Relaxed structures: Cmcm HfSi2(021) on Fm-3m TiN(100)

3 cells of HfSi2(021) on 10 of TiN(100), with [11-2] along [010]; the film is strained by +2.3% and −1.6% in the plane and +0.3% along its normal. The learned potential PET-MAD placed the film on the substrate, for up to three pairs of terminations. DFT then relaxed up to 6 Å on each side of the interface, with the rest of the substrate held and the rest of the film rigid, and the same atoms of each slab alone.

The interface (24 Hf, 60 N, 48 Si and 60 Ti atoms), relaxed in r2SCAN+rVV10:
192
Lattice="-5.9858 5.9858 0 -8.9787 -5.9858 0 0 0 38.4" pbc="T T F"
N -8.977 -2.993 6.88
N -5.984 -2.993 6.88
N -11.97 0 6.88
N -8.977 0 6.88
N -5.984 0 6.88
N -2.992 0 6.88
N -8.977 2.992 6.88
N -5.984 2.993 6.88
N -2.991 2.993 6.88
N -5.984 5.985 6.88
Ti -7.482 -4.492 7.063
Ti -10.475 -1.499 7.063
Ti -7.482 -1.499 7.063
Ti -4.489 -1.499 7.063
Ti -10.475 1.494 7.063
Ti -7.482 1.494 7.063
Ti -4.489 1.494 7.063
Ti -1.496 1.494 7.063
Ti -7.482 4.487 7.063
Ti -4.489 4.487 7.063
N -7.482 -4.491 9.043
N -10.475 -1.498 9.043
N -7.483 -1.498 9.043
N -4.49 -1.498 9.043
N -10.475 1.495 9.043
N -7.482 1.495 9.043
N -4.49 1.495 9.043
N -1.497 1.495 9.043
N -7.483 4.488 9.043
N -4.49 4.488 9.043
Ti -8.981 -2.995 9.064
Ti -5.988 -2.995 9.064
Ti -11.974 -0.002 9.064
Ti -8.981 -0.002 9.064
Ti -5.988 -0.002 9.064
Ti -2.995 -0.002 9.064
Ti -0.002 -0.002 9.064
Ti -8.981 2.991 9.064
Ti -5.988 2.991 9.064
Ti -2.995 2.991 9.064
Ti -7.485 -4.49 11.144
Ti -10.478 -1.497 11.144
Ti -7.485 -1.497 11.144
Ti -4.492 -1.497 11.144
Ti -10.478 1.496 11.144
Ti -7.485 1.496 11.144
Ti -4.492 1.496 11.144
Ti -1.499 1.496 11.144
Ti -7.485 4.489 11.144
Ti -4.492 4.489 11.144
N -8.979 -2.994 11.173
N -5.986 -2.994 11.173
N -11.972 -0.001 11.173
N -8.979 -0.001 11.173
N -5.986 -0.001 11.173
N -2.993 -0.001 11.173
N 0 -0.001 11.173
N -8.979 2.992 11.173
N -5.986 2.992 11.173
N -2.993 2.992 11.173
N -10.477 1.497 13.248
N -7.487 1.497 13.248
N -4.496 1.499 13.247
N -4.494 4.49 13.243
N -7.487 -4.49 13.26
Ti -11.984 -2.978 13.284
Ti -8.977 -2.991 13.287
Ti -5.978 -2.998 13.296
N -10.476 -1.499 13.251
N -7.485 -1.497 13.272
N -4.491 -1.493 13.272
Ti -11.973 -0.005 13.289
Ti -8.995 0.009 13.293
Ti -6.001 0.003 13.298
Ti -2.991 -0.004 13.287
N -1.498 1.497 13.267
Ti -8.971 2.991 13.306
Ti -6.002 2.997 13.284
N -7.49 4.497 13.26
Ti -5.98 5.975 13.293
Ti -4.501 4.481 15.344
Ti -10.474 -4.474 15.383
Ti -7.497 -4.496 15.39
N -11.974 -2.985 15.414
N -8.968 -2.993 15.414
N -5.984 -3.003 15.388
Ti -10.449 -1.523 15.377
Ti -7.464 -1.515 15.421
Ti -4.51 -1.462 15.428
N -11.973 -0.017 15.395
N -8.978 -0.005 15.398
N -5.996 0.017 15.412
N -2.999 0.012 15.403
Ti -10.486 1.496 15.357
Ti -7.485 1.498 15.356
Ti -4.471 1.501 15.378
N -8.991 3.004 15.43
N -6.001 3.002 15.38
Ti -7.504 4.513 15.391
N -5.99 5.98 15.402
Ti -5.953 -3.172 17.433
N -7.517 1.523 17.447
N -4.547 4.47 17.417
N -7.465 -4.555 17.544
N -10.456 -4.455 17.457
Ti -8.971 -2.967 17.523
Ti -12.038 -2.908 17.509
N -10.443 -1.504 17.456
N -7.447 -1.509 17.539
N -4.527 -1.465 17.482
Ti -11.975 -0.08 17.491
Ti -9.047 0.056 17.473
Ti -6.039 0.132 17.471
Ti -2.97 0.086 17.495
N -10.499 1.473 17.491
N -4.498 1.532 17.452
Ti -8.947 2.973 17.478
Ti -6.026 3.013 17.484
Ti -5.939 5.921 17.463
N -7.511 4.516 17.589
Si -10.238 -4.532 19.322
Si -4.385 -0.98 19.316
Si -7.168 -2.091 19.38
Si -12.146 -1.392 19.907
Si -9.049 0.518 20.049
Si -6.101 2.518 20.025
Hf -7.611 -5.01 20.329
Hf -7.649 4.822 20.302
Hf -9.532 -2.14 20.746
Hf -3.536 1.875 20.735
Hf -10.615 2.784 20.652
Hf -6.471 -0.083 20.905
Si -11.033 0.183 21.381
Si -8.03 2.222 21.421
Si -5.056 4.275 21.353
Si -9.907 -4.864 21.731
Si -3.917 -0.821 21.734
Si -6.98 -2.801 21.756
Si -11.091 -3.008 22.721
Si -8.137 -0.967 22.749
Si -5.053 1.01 22.773
Si -13.01 -0.024 23.043
Si -9.997 1.934 23.136
Si -7.023 3.966 23.067
Hf -8.492 -3.745 23.768
Hf -5.482 -1.751 23.762
Hf -2.481 0.256 23.768
Hf -10.465 -0.675 24.032
Hf -7.434 1.334 24.04
Hf -4.464 3.349 24.002
Si -11.929 1.63 24.694
Si -8.921 3.628 24.694
Si -5.934 5.624 24.691
Si -10.805 -3.461 25.062
Si -7.812 -1.466 25.062
Si -4.819 0.529 25.062
Si -11.995 -1.58 26.007
Si -9.002 0.415 26.007
Si -6.009 2.41 26.007
Si -7.887 -4.662 26.352
Si -4.894 -2.667 26.352
Si -1.901 -0.671 26.352
Hf -9.365 -2.368 27.022
Hf -6.372 -0.372 27.022
Hf -3.379 1.623 27.022
Hf -11.338 0.711 27.285
Hf -8.346 2.706 27.285
Hf -5.353 4.701 27.285
Si -9.815 -4.981 27.936
Si -6.822 -2.985 27.936
Si -3.829 -0.99 27.936
Si -11.675 -2.103 28.345
Si -8.682 -0.107 28.345
Si -5.689 1.888 28.345
Si -12.859 -0.241 29.29
Si -9.866 1.754 29.29
Si -6.873 3.749 29.29
Si -8.816 -3.234 29.666
Si -5.823 -1.239 29.666
Si -2.83 0.757 29.666
Hf -10.3 -0.907 30.332
Hf -7.307 1.088 30.332
Hf -4.315 3.083 30.332
Hf -6.252 -3.877 30.485
Hf -3.259 -1.881 30.485
Hf -0.266 0.114 30.485
Si -10.692 -3.654 31.182
Si -7.699 -1.659 31.182
Si -4.706 0.336 31.182
Si -12.759 -0.391 31.612
Si -9.766 1.604 31.612
Si -6.773 3.6 31.612

The strained slab of Cmcm HfSi2(021) alone (24 Hf and 48 Si atoms), relaxed in r2SCAN+rVV10:
72
Lattice="-5.9858 5.9858 0 -8.9787 -5.9858 0 0 0 25.6" pbc="T T F"
Si -10.1 -4.576 6.722
Si -7.107 -2.581 6.722
Si -4.114 -0.585 6.722
Si -12.173 -1.317 7.11
Si -9.18 0.678 7.11
Si -6.187 2.674 7.11
Hf -7.632 -5.087 7.852
Hf -4.639 -3.092 7.852
Hf -1.646 -1.097 7.852
Hf -9.546 -2.075 7.984
Hf -6.553 -0.08 7.984
Hf -3.56 1.916 7.984
Si -11.034 0.252 8.652
Si -8.041 2.247 8.652
Si -5.049 4.243 8.652
Si -10.013 -4.699 9.033
Si -7.02 -2.704 9.033
Si -4.027 -0.709 9.033
Si -11.183 -2.861 9.971
Si -8.19 -0.866 9.971
Si -5.197 1.13 9.971
Si -13.032 -0.008 10.372
Si -10.039 1.987 10.372
Si -7.046 3.983 10.372
Hf -8.524 -3.699 11.032
Hf -5.531 -1.704 11.032
Hf -2.538 0.292 11.032
Hf -10.488 -0.622 11.326
Hf -7.495 1.373 11.326
Hf -4.502 3.368 11.326
Si -11.963 1.669 11.962
Si -8.971 3.664 11.962
Si -5.978 5.659 11.962
Si -10.851 -3.413 12.329
Si -7.858 -1.417 12.329
Si -4.865 0.578 12.329
Si -12.041 -1.532 13.274
Si -9.048 0.463 13.274
Si -6.055 2.458 13.274
Si -7.933 -4.614 13.619
Si -4.94 -2.618 13.619
Si -1.947 -0.623 13.619
Hf -9.41 -2.319 14.288
Hf -6.418 -0.324 14.288
Hf -3.425 1.671 14.288
Hf -11.384 0.759 14.552
Hf -8.391 2.754 14.552
Hf -5.398 4.75 14.552
Si -9.861 -4.932 15.203
Si -6.868 -2.937 15.203
Si -3.875 -0.942 15.203
Si -11.721 -2.054 15.612
Si -8.728 -0.059 15.612
Si -5.735 1.936 15.612
Si -12.905 -0.193 16.556
Si -9.912 1.802 16.556
Si -6.919 3.798 16.556
Si -8.861 -3.186 16.932
Si -5.869 -1.19 16.932
Si -2.876 0.805 16.932
Hf -10.346 -0.859 17.598
Hf -7.353 1.136 17.598
Hf -4.36 3.131 17.598
Hf -6.298 -3.828 17.752
Hf -3.305 -1.833 17.752
Hf -0.312 0.162 17.752
Si -10.737 -3.606 18.448
Si -7.744 -1.611 18.448
Si -4.752 0.385 18.448
Si -12.805 -0.343 18.878
Si -9.812 1.653 18.878
Si -6.819 3.648 18.878
